Relaxed structures from a DFT study of an adlayer of TiCp on Al-terminated γ-TiAl(110)

They can include metastable forms and reference structures, such as a clean host or a free molecule. Learned potentials proposed many of the starting structures, and made any amorphous part.

A slab (Al64C45H45Ti57, net moment 1.2 μB), relaxed in rev-vdW-DF2 with the first 64 atoms held:
211
Lattice="13.8647 0 0 -4.3372 13.1689 0 0 0 27.5" pbc="T T F"
Al 5.795 0.823 6
Al 12.727 0.823 6
Al 3.519 2.469 6
Al 10.452 2.469 6
Al 1.244 4.115 6
Al 8.177 4.115 6
Al -1.031 5.761 6
Al 5.901 5.761 6
Al 3.626 7.407 6
Al 10.559 7.407 6
Al 1.351 9.054 6
Al 8.283 9.054 6
Al -0.924 10.7 6
Al 6.008 10.7 6
Al -3.2 12.346 6
Al 3.733 12.346 6
Ti 3.466 0 7.404
Ti 10.399 0 7.404
Ti 1.191 1.646 7.404
Ti 8.123 1.646 7.404
Ti -1.084 3.292 7.404
Ti 5.848 3.292 7.404
Ti 3.573 4.938 7.404
Ti 10.505 4.938 7.404
Ti 1.298 6.584 7.404
Ti 8.23 6.584 7.404
Ti -0.978 8.23 7.404
Ti 5.955 8.23 7.404
Ti -3.253 9.877 7.404
Ti 3.679 9.877 7.404
Ti 1.404 11.523 7.404
Ti 8.337 11.523 7.404
Al 5.795 0.823 8.808
Al 12.727 0.823 8.808
Al 3.519 2.469 8.808
Al 10.452 2.469 8.808
Al 1.244 4.115 8.808
Al 8.177 4.115 8.808
Al -1.031 5.761 8.808
Al 5.901 5.761 8.808
Al 3.626 7.407 8.808
Al 10.559 7.407 8.808
Al 1.351 9.054 8.808
Al 8.283 9.054 8.808
Al -0.924 10.7 8.808
Al 6.008 10.7 8.808
Al -3.2 12.346 8.808
Al 3.733 12.346 8.808
Ti 3.466 0 10.212
Ti 10.399 0 10.212
Ti 1.191 1.646 10.212
Ti 8.123 1.646 10.212
Ti -1.084 3.292 10.212
Ti 5.848 3.292 10.212
Ti 3.573 4.938 10.212
Ti 10.505 4.938 10.212
Ti 1.298 6.584 10.212
Ti 8.23 6.584 10.212
Ti -0.978 8.23 10.212
Ti 5.955 8.23 10.212
Ti -3.253 9.877 10.212
Ti 3.679 9.877 10.212
Ti 1.404 11.523 10.212
Ti 8.337 11.523 10.212
Al 5.778 0.821 11.648
Al 12.722 0.833 11.635
Al 3.521 2.446 11.629
Al 10.452 2.495 11.647
Al 1.248 4.079 11.602
Al 8.188 4.136 11.629
Al -1.036 5.749 11.603
Al 5.905 5.772 11.623
Al 10.564 7.398 11.607
Al 1.374 9.043 11.579
Al 8.278 9.064 11.598
Al -0.933 10.689 11.616
Al 6.01 10.717 11.609
Al -3.206 12.347 11.6
Al 3.726 12.343 11.616
Al 3.649 7.394 11.661
Ti 10.393 0.04 13.042
Ti 8.121 1.626 12.974
Ti 12.776 3.282 13.006
Ti 3.541 4.866 13.04
Ti 1.305 6.526 12.972
Ti -0.913 8.234 12.987
Ti 5.996 8.289 13.046
Ti 10.589 9.838 12.966
Ti 3.696 9.886 13.02
Ti 1.358 11.491 13.021
Ti 8.336 11.606 13.012
Ti -0.891 13.114 13.023
Ti 1.179 1.59 13.082
Ti 5.907 3.333 13.07
Ti 10.517 4.995 13.057
Ti 8.244 6.617 13.061
Al 3.584 2.438 14.346
Al 1.255 4.073 14.312
Al -1.018 5.799 14.332
Al 5.821 5.778 14.336
Al 10.645 7.488 14.347
Al 1.375 8.982 14.289
Al 8.356 9.167 14.3
Al -3.209 12.24 14.327
Al 3.732 12.329 14.345
Al 5.782 0.823 14.419
Al 8.174 4.112 14.397
Al 6.043 10.747 14.389
Al 10.456 2.532 14.526
Al 3.628 7.328 14.515
Al -0.998 10.591 14.456
Al 12.701 0.77 14.697
H 7.779 6.755 15.613
Ti 8.121 1.656 15.678
Ti -1.086 3.387 15.759
Ti 3.504 9.683 15.768
Ti -0.81 12.971 15.806
Ti 10.228 5.217 15.966
Ti 6.289 8.376 15.981
H 1.349 1.549 16.097
H 0.398 9.399 16.133
H 2.952 5.001 16.436
C 1.517 9.616 16.417
H 1.687 11.911 16.409
H 0.524 6.043 16.491
H 6.149 11.57 16.485
C 8.323 6.534 16.55
H -1.471 7.965 16.598
H 9.763 8.239 16.718
C 6.246 10.499 16.705
H 5.554 4.746 16.753
H -3.043 12.105 16.751
C 1.971 1.097 16.887
C 0.059 5.155 16.921
H 8.485 10.403 16.862
H 1.729 3.677 17.016
C 9.479 7.235 17.011
C 1.756 10.986 16.986
H 10.619 0.684 17.066
C 0.683 3.912 17.147
C 7.527 9.97 17.149
H 4.173 12.121 17.089
H 7.441 4.575 17.178
H -3.07 10.03 17.24
C 8.482 0.011 17.3
C 9.589 0.9 17.342
C 3.231 1.618 17.349
H 3.581 2.645 17.255
C 3.482 5.298 17.337
C 8.211 5.325 17.291
C -2.48 12.864 17.335
C -1.273 5.069 17.419
Ti 4.196 7.499 17.353
H 1.655 7.694 17.422
C 5.175 9.759 17.436
C 4.895 5.21 17.483
H -1.926 5.936 17.49
C 2.113 8.688 17.458
C -1.49 8.472 17.564
H 6.32 0.335 17.736
C 7.319 0.733 17.686
C 9.11 2.156 17.781
C -0.245 3.018 17.815
Ti -0.138 10.24 17.839
H 4.322 10.327 17.846
Ti -0.069 0.731 17.851
H 9.721 3.041 17.858
C -2.353 9.561 17.91
C 3.898 0.603 18.039
C 7.708 2.065 17.981
C 12.416 3.795 18.02
C -1.177 12.534 17.971
C 9.994 6.515 18.112
C 7.29 8.952 18.073
H 7.039 2.86 18.307
C 9.247 5.323 18.26
C 5.876 8.752 18.263
C 1.984 10.851 18.419
H 6.96 12.184 18.441
C 2.957 5.867 18.532
H 4.817 0.733 18.602
H 0.265 2.412 18.643
H 11.536 3.467 18.561
H 8.05 8.371 18.59
C 5.244 5.753 18.741
C -0.711 8.158 18.713
C 1.975 9.478 18.721
H 1.907 6.019 18.765
H 10.81 6.839 18.754
H 0.022 7.362 18.791
H -1.045 11.838 18.836
H 9.397 4.584 19.043
H 9.326 11.038 18.983
C 7.789 12.655 18.955
H 6.254 5.863 19.129
H 2.206 11.665 19.106
H 5.493 8.367 19.215
C -2.097 9.896 19.266
C 9.029 12.042 19.272
C 4.048 6.167 19.386
C 12.133 0.795 19.515
H 11.309 1.501 19.476
C -1.061 9.067 19.75
H 2.105 9.072 19.725
H -2.579 10.683 19.838
C -4.063 12.966 20.023
C 13.376 0.977 20.186
H 3.981 6.632 20.369
H -3.043 12.826 20.378
H -0.178 1.865 20.732
H -0.627 9.104 20.746

A slab (Al64C45H45Ti57, net moment 0.1 μB), relaxed in rev-vdW-DF2 with the first 64 atoms held:
211
Lattice="13.8647 0 0 -4.3372 13.1689 0 0 0 27.5" pbc="T T F"
Al 5.795 0.823 6
Al 12.727 0.823 6
Al 3.519 2.469 6
Al 10.452 2.469 6
Al 1.244 4.115 6
Al 8.177 4.115 6
Al -1.031 5.761 6
Al 5.901 5.761 6
Al 3.626 7.407 6
Al 10.559 7.407 6
Al 1.351 9.054 6
Al 8.283 9.054 6
Al -0.924 10.7 6
Al 6.008 10.7 6
Al -3.2 12.346 6
Al 3.733 12.346 6
Ti 3.466 0 7.404
Ti 10.399 0 7.404
Ti 1.191 1.646 7.404
Ti 8.123 1.646 7.404
Ti -1.084 3.292 7.404
Ti 5.848 3.292 7.404
Ti 3.573 4.938 7.404
Ti 10.505 4.938 7.404
Ti 1.298 6.584 7.404
Ti 8.23 6.584 7.404
Ti -0.978 8.23 7.404
Ti 5.955 8.23 7.404
Ti -3.253 9.877 7.404
Ti 3.679 9.877 7.404
Ti 1.404 11.523 7.404
Ti 8.337 11.523 7.404
Al 5.795 0.823 8.808
Al 12.727 0.823 8.808
Al 3.519 2.469 8.808
Al 10.452 2.469 8.808
Al 1.244 4.115 8.808
Al 8.177 4.115 8.808
Al -1.031 5.761 8.808
Al 5.901 5.761 8.808
Al 3.626 7.407 8.808
Al 10.559 7.407 8.808
Al 1.351 9.054 8.808
Al 8.283 9.054 8.808
Al -0.924 10.7 8.808
Al 6.008 10.7 8.808
Al -3.2 12.346 8.808
Al 3.733 12.346 8.808
Ti 3.466 0 10.212
Ti 10.399 0 10.212
Ti 1.191 1.646 10.212
Ti 8.123 1.646 10.212
Ti -1.084 3.292 10.212
Ti 5.848 3.292 10.212
Ti 3.573 4.938 10.212
Ti 10.505 4.938 10.212
Ti 1.298 6.584 10.212
Ti 8.23 6.584 10.212
Ti -0.978 8.23 10.212
Ti 5.955 8.23 10.212
Ti -3.253 9.877 10.212
Ti 3.679 9.877 10.212
Ti 1.404 11.523 10.212
Ti 8.337 11.523 10.212
Al 5.779 0.822 11.646
Al 12.723 0.832 11.632
Al 3.519 2.447 11.63
Al 10.451 2.495 11.646
Al 1.247 4.078 11.604
Al 8.188 4.136 11.629
Al -1.035 5.748 11.604
Al 5.905 5.772 11.62
Al 10.565 7.398 11.607
Al 1.375 9.043 11.579
Al 8.277 9.064 11.598
Al -0.934 10.69 11.616
Al 6.011 10.717 11.609
Al -3.206 12.347 11.601
Al 3.727 12.343 11.616
Al 3.649 7.395 11.662
Ti 10.398 0.042 13.043
Ti 8.121 1.625 12.973
Ti 12.774 3.276 13.006
Ti 3.54 4.867 13.042
Ti 1.308 6.528 12.975
Ti -0.912 8.234 12.986
Ti 5.995 8.289 13.047
Ti 10.586 9.837 12.968
Ti 3.698 9.887 13.021
Ti 1.36 11.494 13.018
Ti 8.337 11.606 13.014
Ti -0.889 13.119 13.017
Ti 1.174 1.588 13.089
Ti 5.904 3.334 13.069
Ti 10.518 4.995 13.058
Ti 8.246 6.617 13.059
Al 3.581 2.437 14.347
Al 1.252 4.072 14.314
Al -1.017 5.798 14.33
Al 5.823 5.778 14.327
Al 10.645 7.487 14.348
Al 1.375 8.987 14.286
Al 8.35 9.166 14.3
Al -3.201 12.24 14.329
Al 3.732 12.331 14.346
Al 5.786 0.826 14.417
Al 8.173 4.113 14.395
Al -0.997 10.593 14.438
Al 6.042 10.753 14.391
Al 10.456 2.53 14.525
Al 3.632 7.328 14.525
Al 12.698 0.749 14.756
H 7.774 6.763 15.617
Ti 8.126 1.662 15.679
Ti -1.09 3.385 15.755
Ti 3.502 9.688 15.771
Ti -0.788 12.969 15.791
Ti 10.221 5.218 15.969
Ti 6.267 8.382 15.983
H 1.36 1.565 16.131
H 0.388 9.438 16.118
H 2.945 5.028 16.432
C 1.513 9.638 16.408
H 1.676 11.927 16.429
H 0.502 6.053 16.495
H 6.143 11.575 16.487
C 8.32 6.538 16.552
H -1.442 7.931 16.628
H 9.763 8.241 16.722
C 6.237 10.503 16.706
H 5.547 4.782 16.756
H 8.476 10.399 16.846
H -3.074 12.106 16.764
C 1.988 1.093 16.909
C 0.046 5.157 16.918
H 1.73 3.693 16.992
C 9.476 7.238 17.015
C 1.762 10.996 16.996
H 10.619 0.681 17.067
C 0.682 3.916 17.128
C 7.519 9.97 17.142
H 4.165 12.126 17.093
H 7.432 4.582 17.178
C 8.479 0.016 17.303
C 9.59 0.902 17.344
H 3.601 2.627 17.295
C 3.471 5.322 17.337
C 8.203 5.33 17.293
H -3.031 10.008 17.256
C -2.457 12.85 17.303
C 3.25 1.599 17.373
C -1.282 5.057 17.425
Ti 4.171 7.525 17.38
H 1.625 7.704 17.396
C 2.089 8.695 17.445
C 5.168 9.768 17.447
C 4.884 5.236 17.488
H -1.939 5.918 17.511
C -1.463 8.441 17.593
H 6.318 0.351 17.735
C 7.319 0.745 17.686
Ti -0.084 0.751 17.782
C 9.115 2.159 17.782
C -0.236 3.008 17.795
H 9.729 3.044 17.86
C -2.321 9.537 17.932
Ti -0.11 10.198 17.867
H 4.319 10.339 17.86
C 3.908 0.567 18.047
C 7.713 2.074 17.981
C 12.423 3.777 18.018
C -1.174 12.506 17.956
C 9.987 6.517 18.116
C 7.286 8.957 18.072
H 7.047 2.872 18.306
C 9.238 5.326 18.264
C 5.873 8.763 18.272
C 1.985 10.853 18.428
H 6.987 12.183 18.409
C 2.939 5.879 18.534
H 4.822 0.681 18.622
H 0.311 2.387 18.598
H 11.545 3.437 18.555
H 8.048 8.376 18.586
C 1.957 9.472 18.72
C 5.226 5.768 18.752
H 1.887 6.025 18.765
H 10.802 6.84 18.76
H 0.034 7.325 18.836
C -0.696 8.124 18.75
H -1.043 11.793 18.807
H 9.373 11.058 18.911
C 7.821 12.66 18.908
H 9.385 4.586 19.047
H 6.235 5.877 19.144
H 2.232 11.66 19.115
H 5.498 8.379 19.228
C 9.07 12.056 19.209
C -2.074 9.871 19.291
C 4.027 6.173 19.396
C 12.162 0.799 19.477
H 11.33 1.496 19.455
H 2.094 9.054 19.718
C -1.051 9.034 19.785
H -2.557 10.659 19.861
C -4.022 12.983 19.956
C 13.409 0.985 20.136
H -2.996 12.852 20.294
H 3.955 6.629 20.383
H -0.143 1.874 20.68
H -0.623 9.07 20.783

A slab (Al64C45H45Ti57, net moment 2.1 μB), relaxed in rev-vdW-DF2 with the first 64 atoms held:
211
Lattice="13.8647 0 0 -4.3372 13.1689 0 0 0 27.5" pbc="T T F"
Al 5.795 0.823 6
Al 12.727 0.823 6
Al 3.519 2.469 6
Al 10.452 2.469 6
Al 1.244 4.115 6
Al 8.177 4.115 6
Al -1.031 5.761 6
Al 5.901 5.761 6
Al 3.626 7.407 6
Al 10.559 7.407 6
Al 1.351 9.054 6
Al 8.283 9.054 6
Al -0.924 10.7 6
Al 6.008 10.7 6
Al -3.2 12.346 6
Al 3.733 12.346 6
Ti 3.466 0 7.404
Ti 10.399 0 7.404
Ti 1.191 1.646 7.404
Ti 8.123 1.646 7.404
Ti -1.084 3.292 7.404
Ti 5.848 3.292 7.404
Ti 3.573 4.938 7.404
Ti 10.505 4.938 7.404
Ti 1.298 6.584 7.404
Ti 8.23 6.584 7.404
Ti -0.978 8.23 7.404
Ti 5.955 8.23 7.404
Ti -3.253 9.877 7.404
Ti 3.679 9.877 7.404
Ti 1.404 11.523 7.404
Ti 8.337 11.523 7.404
Al 5.795 0.823 8.808
Al 12.727 0.823 8.808
Al 3.519 2.469 8.808
Al 10.452 2.469 8.808
Al 1.244 4.115 8.808
Al 8.177 4.115 8.808
Al -1.031 5.761 8.808
Al 5.901 5.761 8.808
Al 3.626 7.407 8.808
Al 10.559 7.407 8.808
Al 1.351 9.054 8.808
Al 8.283 9.054 8.808
Al -0.924 10.7 8.808
Al 6.008 10.7 8.808
Al -3.2 12.346 8.808
Al 3.733 12.346 8.808
Ti 3.466 0 10.212
Ti 10.399 0 10.212
Ti 1.191 1.646 10.212
Ti 8.123 1.646 10.212
Ti -1.084 3.292 10.212
Ti 5.848 3.292 10.212
Ti 3.573 4.938 10.212
Ti 10.505 4.938 10.212
Ti 1.298 6.584 10.212
Ti 8.23 6.584 10.212
Ti -0.978 8.23 10.212
Ti 5.955 8.23 10.212
Ti -3.253 9.877 10.212
Ti 3.679 9.877 10.212
Ti 1.404 11.523 10.212
Ti 8.337 11.523 10.212
Al 5.79 0.833 11.588
Al 12.727 0.812 11.636
Al 10.455 2.467 11.624
Al 1.241 4.1 11.607
Al 8.175 4.12 11.58
Al -1.046 5.756 11.6
Al 5.888 5.787 11.611
Al 10.567 7.367 11.626
Al 8.305 9.044 11.59
Al 1.361 9.075 11.604
Al -0.91 10.731 11.643
Al 5.996 10.716 11.579
Al -3.177 12.341 11.588
Al 3.719 12.32 11.633
Al 3.5 2.474 11.652
Al 3.624 7.415 11.654
Ti 8.145 1.658 12.934
Ti -1.072 3.277 12.981
Ti 5.817 3.377 13.022
Ti 1.289 6.578 12.981
Ti 8.233 6.56 13.006
Ti -0.984 8.251 13.03
Ti 6.021 8.334 12.956
Ti 10.583 9.779 13.043
Ti 8.357 11.52 12.981
Ti 6.022 13.145 12.999
Ti 3.506 0.095 13.082
Ti 1.164 1.601 13.093
Ti 3.513 4.908 13.051
Ti 10.49 4.869 13.066
Ti 3.675 9.834 13.136
Ti 1.442 11.593 13.131
Al -3.233 12.279 14.211
Al 5.823 0.981 14.283
Al 8.177 4.046 14.319
Al -1.037 5.768 14.311
Al 5.928 5.881 14.318
Al 1.273 9.011 14.319
Al 6.022 10.785 14.32
Al 1.251 4.097 14.351
Al 10.569 7.356 14.384
Al 8.301 9.016 14.372
Al -0.846 10.754 14.362
Al 3.789 12.34 14.415
Al 12.62 0.763 14.522
Al 10.41 2.379 14.511
Al 3.508 2.47 14.512
Al 3.61 7.375 14.463
Ti 5.812 8.512 15.678
Ti 12.704 3.293 15.76
Ti -2.909 10.09 15.796
Ti 4.021 4.912 15.877
H 6.359 2.148 16.021
Ti 10.312 4.863 15.973
Ti -1.426 12.831 16.036
H 0.038 8.824 16.096
Ti 1.59 12.202 16.141
H 7.185 4.147 16.17
Ti 3.069 9.692 16.205
H 6.538 11.525 16.322
H 0.562 1.004 16.36
H 8.068 6.666 16.437
H 8.578 0.688 16.49
H -0.005 6.128 16.456
C 6.335 10.455 16.49
C 6.388 1.211 16.59
C 8.168 4.425 16.588
C 0.997 9.008 16.602
H -1.58 7.681 16.694
H 8.481 9.811 16.744
H 9.564 11.468 16.666
H 1.656 4.021 16.816
C -0.284 5.142 16.825
H 9.684 8.207 16.845
C 7.599 0.517 16.94
C 8.47 5.793 16.949
C 7.431 9.551 16.852
C -3.37 12.018 16.945
H 1.789 6.943 16.977
C 0.948 0.295 17.142
C 0.601 4.067 17.066
C 5.14 9.994 17.234
C 12.267 4.778 17.315
C 1.749 7.984 17.273
C 1.231 10.273 17.305
H 0.394 11.058 17.264
C 5.352 0.802 17.505
Ti 12.582 1.102 17.475
H 8.815 2.494 17.548
C 8.866 3.576 17.523
C -2.067 8.181 17.53
H 4.35 10.738 17.502
H 4.391 1.293 17.597
C 10.423 8.582 17.559
H 11.601 5.587 17.669
H 6.419 5.879 17.658
H 5.918 3.24 17.828
C 5.448 5.419 17.764
H 4.1 7.168 17.835
C -2.298 11.501 17.757
C -0.061 3.091 17.876
C 5.182 4.034 17.854
C 4.224 6.106 17.919
C 6.941 8.675 17.878
H 5.701 12.63 17.903
C 2.06 0.621 18.002
C 12.443 3.511 18.042
H -2.053 10.465 17.989
C 3.792 3.872 18.071
C 3.199 5.158 18.131
C 9.316 5.761 18.073
C 5.611 8.971 18.141
C 2.975 12.896 18.075
H 3.284 2.932 18.226
H 8.005 11.265 18.291
H 2.274 1.6 18.41
C 9.531 4.403 18.428
H 2.161 5.377 18.357
H 7.516 7.894 18.371
C 2.346 8.568 18.406
C 2.041 9.937 18.441
C -1.646 12.595 18.384
C 1.615 13.059 18.412
H 0.475 2.384 18.508
C 6.549 12.954 18.496
H 9.739 6.618 18.592
H 3.685 12.277 18.614
C 7.764 12.243 18.688
H 11.78 3.211 18.837
C -1.522 8.405 18.809
H 5.012 8.464 18.89
C 10.139 9.021 18.889
H 2.952 8.054 19.147
H -0.487 8.23 19.099
H -0.838 12.494 19.1
C 10.964 0.995 19.227
H 2.411 10.623 19.197
H 1.117 12.541 19.227
H 10.177 1.741 19.302
H 10.14 4.085 19.27
H 9.188 9.406 19.251
C 8.597 13.02 19.531
C -2.551 8.905 19.644
H 9.603 12.752 19.849
C 12.237 1.034 19.867
H 12.611 1.836 20.501
H -2.435 9.203 20.686

A slab (Al64C50H50Ti58, net moment 5.1 μB), relaxed in rev-vdW-DF2 with the first 64 atoms held:
222
Lattice="13.8647 0 0 -4.3372 13.1689 0 0 0 27.5" pbc="T T F"
Al 5.795 0.823 6
Al 12.727 0.823 6
Al 3.519 2.469 6
Al 10.452 2.469 6
Al 1.244 4.115 6
Al 8.177 4.115 6
Al -1.031 5.761 6
Al 5.901 5.761 6
Al 3.626 7.407 6
Al 10.559 7.407 6
Al 1.351 9.054 6
Al 8.283 9.054 6
Al -0.924 10.7 6
Al 6.008 10.7 6
Al -3.2 12.346 6
Al 3.733 12.346 6
Ti 3.466 0 7.404
Ti 10.399 0 7.404
Ti 1.191 1.646 7.404
Ti 8.123 1.646 7.404
Ti -1.084 3.292 7.404
Ti 5.848 3.292 7.404
Ti 3.573 4.938 7.404
Ti 10.505 4.938 7.404
Ti 1.298 6.584 7.404
Ti 8.23 6.584 7.404
Ti -0.978 8.23 7.404
Ti 5.955 8.23 7.404
Ti -3.253 9.877 7.404
Ti 3.679 9.877 7.404
Ti 1.404 11.523 7.404
Ti 8.337 11.523 7.404
Al 5.795 0.823 8.808
Al 12.727 0.823 8.808
Al 3.519 2.469 8.808
Al 10.452 2.469 8.808
Al 1.244 4.115 8.808
Al 8.177 4.115 8.808
Al -1.031 5.761 8.808
Al 5.901 5.761 8.808
Al 3.626 7.407 8.808
Al 10.559 7.407 8.808
Al 1.351 9.054 8.808
Al 8.283 9.054 8.808
Al -0.924 10.7 8.808
Al 6.008 10.7 8.808
Al -3.2 12.346 8.808
Al 3.733 12.346 8.808
Ti 3.466 0 10.212
Ti 10.399 0 10.212
Ti 1.191 1.646 10.212
Ti 8.123 1.646 10.212
Ti -1.084 3.292 10.212
Ti 5.848 3.292 10.212
Ti 3.573 4.938 10.212
Ti 10.505 4.938 10.212
Ti 1.298 6.584 10.212
Ti 8.23 6.584 10.212
Ti -0.978 8.23 10.212
Ti 5.955 8.23 10.212
Ti -3.253 9.877 10.212
Ti 3.679 9.877 10.212
Ti 1.404 11.523 10.212
Ti 8.337 11.523 10.212
Al 3.517 2.461 11.623
Al 10.449 2.461 11.622
Al 1.24 4.119 11.597
Al 8.172 4.118 11.597
Al -1.024 5.748 11.607
Al 5.909 5.748 11.608
Al 3.606 7.401 11.583
Al 10.538 7.401 11.583
Al 1.365 9.067 11.647
Al 8.298 9.067 11.647
Al -0.905 10.708 11.632
Al 6.027 10.707 11.632
Al -3.206 12.35 11.595
Al 3.726 12.35 11.594
Al 5.796 0.829 11.659
Al 12.729 0.829 11.658
Ti -0.99 8.225 12.92
Ti 5.942 8.225 12.92
Ti -1.063 3.327 13.023
Ti 5.869 3.326 13.024
Ti 3.541 4.892 13.003
Ti 10.473 4.893 13.002
Ti -3.239 9.893 12.999
Ti 3.693 9.892 12.999
Ti -0.9 13.129 12.999
Ti 6.032 13.128 12.997
Ti 1.181 1.653 13.071
Ti 8.113 1.653 13.071
Ti 1.289 6.592 13.107
Ti 8.221 6.593 13.107
Ti 1.448 11.571 13.072
Ti 8.38 11.571 13.072
Al 1.244 4.148 14.332
Al 8.176 4.148 14.331
Al 3.647 7.383 14.263
Al 10.58 7.383 14.262
Al -3.192 12.298 14.322
Al 3.741 12.297 14.323
Al 3.544 2.503 14.373
Al 10.476 2.502 14.371
Al -1.007 5.717 14.358
Al 5.925 5.717 14.359
Al 1.39 9.059 14.526
Al 8.324 9.059 14.527
Al -0.88 10.68 14.503
Al 6.052 10.678 14.502
Al 5.713 0.832 14.56
Al 12.646 0.833 14.558
Ti -0.938 8.137 15.593
Ti 5.996 8.137 15.595
Ti 3.261 0.138 15.734
Ti 10.198 0.137 15.732
H 0.806 1.593 16.137
H 7.752 1.592 16.131
Ti 1.862 6.453 16.153
Ti 8.795 6.453 16.152
H 1.144 3.36 16.295
H 8.072 3.361 16.295
C 3.918 7.381 16.302
C 10.85 7.38 16.302
H 2.957 12.072 16.442
H 9.882 12.071 16.442
H 3.518 9.562 16.462
H 10.448 9.56 16.463
H 3.726 4.052 16.741
H 10.656 4.052 16.738
C -3.088 12.646 16.717
C 3.853 12.647 16.716
C 1.501 4.253 16.813
C 8.431 4.254 16.812
H 5.052 5.527 16.797
H 11.986 5.527 16.795
C -1.916 6.609 16.848
C 5.016 6.609 16.849
C -2.823 8.709 16.788
C 4.11 8.71 16.788
C 1.277 0.928 16.899
C 8.217 0.929 16.898
C 2.851 4.518 17.194
C 9.782 4.517 17.192
H 1.728 7.841 17.294
H 8.66 7.84 17.293
Ti 0.643 9.186 17.425
Ti 7.575 9.184 17.43
C -2.007 12.118 17.498
C 4.934 12.119 17.498
Ti 6.035 1.397 17.612
Ti 12.96 1.398 17.622
H -0.419 5.011 17.613
H 6.513 5.015 17.613
C 0.655 5.056 17.625
C 7.587 5.058 17.625
H -1.767 11.072 17.6
H 5.173 11.072 17.601
C 2.437 1.245 17.665
C 9.379 1.245 17.663
C -1.769 8.733 17.748
C 5.164 8.734 17.748
C -1.193 7.42 17.801
C 5.739 7.42 17.802
H 2.746 2.246 17.935
H 9.687 2.247 17.934
C 3.033 0.03 18.086
C 9.975 0.03 18.083
C 2.817 5.457 18.248
C 9.749 5.455 18.247
H 1.149 12.07 18.167
H 8.083 12.069 18.183
H 3.316 10.544 18.289
H 10.248 10.539 18.295
C 1.47 5.782 18.512
C 8.403 5.782 18.512
H -1.666 9.475 18.531
H 5.267 9.476 18.531
H -0.592 7.039 18.619
H 6.34 7.039 18.621
H 3.672 5.907 18.743
H 10.605 5.905 18.742
C 2.359 10.286 18.712
C 9.291 10.281 18.719
C 1.216 11.114 18.684
C 8.149 11.11 18.696
H -0.494 13.107 18.792
H 6.452 13.108 18.787
H 5.463 4.109 19.063
H 12.388 4.114 19.068
H 1.06 3.17 19.212
H 8 3.164 19.208
C 5.767 3.093 19.293
C 12.692 3.098 19.3
H 1.144 6.478 19.277
H 8.078 6.478 19.278
C 0.154 2.605 19.404
C 7.094 2.599 19.398
C 2.038 9.102 19.422
C 8.972 9.096 19.426
C 0.191 10.469 19.421
C 7.125 10.463 19.43
C 4.885 2.037 19.629
C 11.81 2.042 19.638
H 2.715 8.27 19.6
H 9.648 8.263 19.601
H -0.794 10.873 19.641
H 3.804 2.112 19.7
H 10.729 2.117 19.709
H 6.139 10.866 19.651
C 0.09 1.244 19.795
C 7.029 1.237 19.783
H 0.937 0.575 19.93
H 7.875 0.566 19.916
C 5.664 0.89 19.934
C 12.59 0.896 19.946
C 0.695 9.213 19.859
C 7.63 9.206 19.866
H 0.96 13.096 20.278
H 7.885 13.103 20.292
H 0.146 8.482 20.452
H 7.082 8.474 20.459
